Relaxed surfaces of TiSTe (P-3m1)

Miller indices refer to the conventional cell with roughly a = 3.6 Å, c = 12.6 Å. A slab's termination, or an adsorbate's site, needn't be the most stable one. Unless it was free, the lattice is the bulk crystal's, which may come from another functional.

A (0001) slab with S2Ti beyond the crystal's formula (S4Te2Ti3), relaxed in r2SCAN+rVV10:
9
Lattice="3.5615 0 0 -1.7807 3.0843 0 0 0 29.9044" pbc="T T F"
S 1.781 1.028 7.347
Ti 0 0 8.684
S 0 2.056 10.045
Te 1.781 1.028 13.148
Ti 0 0 14.952
Te 0 2.056 16.756
S 1.781 1.028 19.86
Ti 0 0 21.22
S 0 2.056 22.557

A (0001) slab with S2Te4 beyond the crystal's formula (S8Te10Ti6), relaxed in r2SCAN+rVV10:
24
Lattice="3.5615 0 0 0 6.1686 0 0 0 43.3047" pbc="T T F"
Te 1.781 0.566 9.128
Te 0 2.759 10.166
Te 1.781 4.9 11.175
S 1.781 1.026 14.026
S 0 4.1 14.045
Ti 0 0 15.395
Ti 1.781 3.065 15.403
S 1.781 5.136 16.741
S 0 2.047 16.752
Te 1.781 1.028 19.849
Te 0 4.112 19.848
Ti 0 0 21.652
Ti 1.781 3.084 21.652
Te 0 2.056 23.456
Te 1.781 5.141 23.456
S 1.781 1.033 26.564
S 0 4.121 26.553
Ti 0 0 27.909
Ti 1.781 3.103 27.901
S 0 2.068 29.26
S 1.781 5.142 29.278
Te 1.781 1.268 32.129
Te 0 3.409 33.139
Te 1.781 5.603 34.176

A (0001) slab with S2Te6 beyond the crystal's formula (S8Te12Ti6), relaxed in r2SCAN+rVV10:
26
Lattice="3.5615 0 0 0 6.1686 0 0 0 43.3047" pbc="T T F"
Te 1.778 4.502 6.961
Te 1.776 2.133 8.069
Te 1.782 5.561 10.559
Te 1.779 2.98 10.93
S 1.786 1.02 14.046
S 0.003 4.094 14.052
Ti 1.795 3.072 15.428
Ti 3.558 6.138 15.369
S 1.786 5.134 16.748
S 0.004 2.039 16.757
Te 1.782 1.027 19.848
Te 0.002 4.112 19.848
Ti 0.002 0 21.652
Ti 1.782 3.084 21.652
Te 0.002 2.056 23.457
Te 1.783 5.141 23.457
S 3.561 4.126 26.548
S 1.782 1.032 26.557
Ti 3.553 0.029 27.938
Ti 1.79 3.093 27.874
S 3.56 2.072 29.253
S 1.781 5.145 29.259
Te 1.775 3.191 32.373
Te 1.778 0.611 32.748
Te 1.77 4.041 35.234
Te 1.77 1.674 36.345

A (0001) slab with Te2Ti beyond the crystal's formula (S2Te4Ti3), relaxed in r2SCAN+rVV10:
9
Lattice="3.5615 0 0 -1.7807 3.0843 0 0 0 30.8056" pbc="T T F"
Te 1.781 1.028 7.362
Ti 0 0 9.177
Te 0 2.056 10.969
S 1.781 1.028 14.051
Ti 0 0 15.403
S 0 2.056 16.755
Te 1.781 1.028 19.837
Ti 0 0 21.629
Te 0 2.056 23.444
